Relaxed surfaces of GeSn3S8 (R-3m)

Miller indices refer to the conventional cell with roughly a = 7.2 Å, c = 17.9 Å. A slab's termination, or an adsorbate's site, needn't be the most stable one. Unless it was free, the lattice is the bulk crystal's, which may come from another functional.

A (0001) slab (2 Ge, 16 S and 6 Sn atoms), relaxed in r2SCAN+rVV10:
24
Lattice="7.2069 0 0 -3.6034 6.2413 0 0 0 23.2324" pbc="T T F"
S 0 0 7.113
S -1.719 3.168 7.156
S 1.719 3.168 7.156
S 0 6.146 7.156
Sn 1.802 1.04 8.586
Sn 5.405 1.04 8.586
Ge 0 4.161 8.587
Sn 3.603 4.161 8.586
S 0 2.173 10.019
S -1.721 5.155 10.019
S 1.721 5.155 10.019
S 3.603 2.08 10.056
S 1.882 1.087 13.214
S 5.325 1.087 13.214
S 3.603 4.068 13.214
S 0 4.161 13.177
Sn 0 2.08 14.646
Ge 3.603 2.08 14.645
Sn -1.802 5.201 14.646
Sn 1.802 5.201 14.646
S 0 0 16.12
S 3.603 0.096 16.077
S 1.884 3.073 16.077
S 5.322 3.073 16.077

A (0001) slab (3 Ge, 24 S and 9 Sn atoms), relaxed in r2SCAN+rVV10 with the first 12 atoms held:
36
Lattice="7.2069 0 0 -3.6034 6.2413 0 0 0 29.2464" pbc="T T F"
S 1.883 1.087 13.192
S 5.324 1.087 13.192
S 3.603 4.067 13.192
S 0 4.161 13.154
Sn 0 2.08 14.623
Ge 3.603 2.08 14.623
Sn -1.802 5.201 14.623
Sn 1.802 5.201 14.623
S 0 0 16.092
S 3.603 0.094 16.055
S 1.883 3.074 16.055
S 5.324 3.074 16.055
S 0 0 7.113
S -1.719 3.168 7.156
S 1.719 3.168 7.156
S 0 6.146 7.156
Sn 1.802 1.04 8.586
Sn 5.405 1.04 8.586
Ge 0 4.161 8.587
Sn 3.603 4.161 8.586
S 0 2.173 10.019
S -1.721 5.155 10.019
S 1.721 5.155 10.019
S 3.603 2.08 10.056
S 0 1.987 19.228
S 3.603 2.08 19.191
S -1.882 5.248 19.228
S 1.882 5.248 19.228
Ge 0 0 20.659
Sn 3.603 0 20.66
Sn -1.802 3.121 20.66
Sn 1.802 3.121 20.66
S 1.719 0.992 22.091
S 5.488 0.992 22.091
S 0 4.161 22.134
S 3.603 4.256 22.091
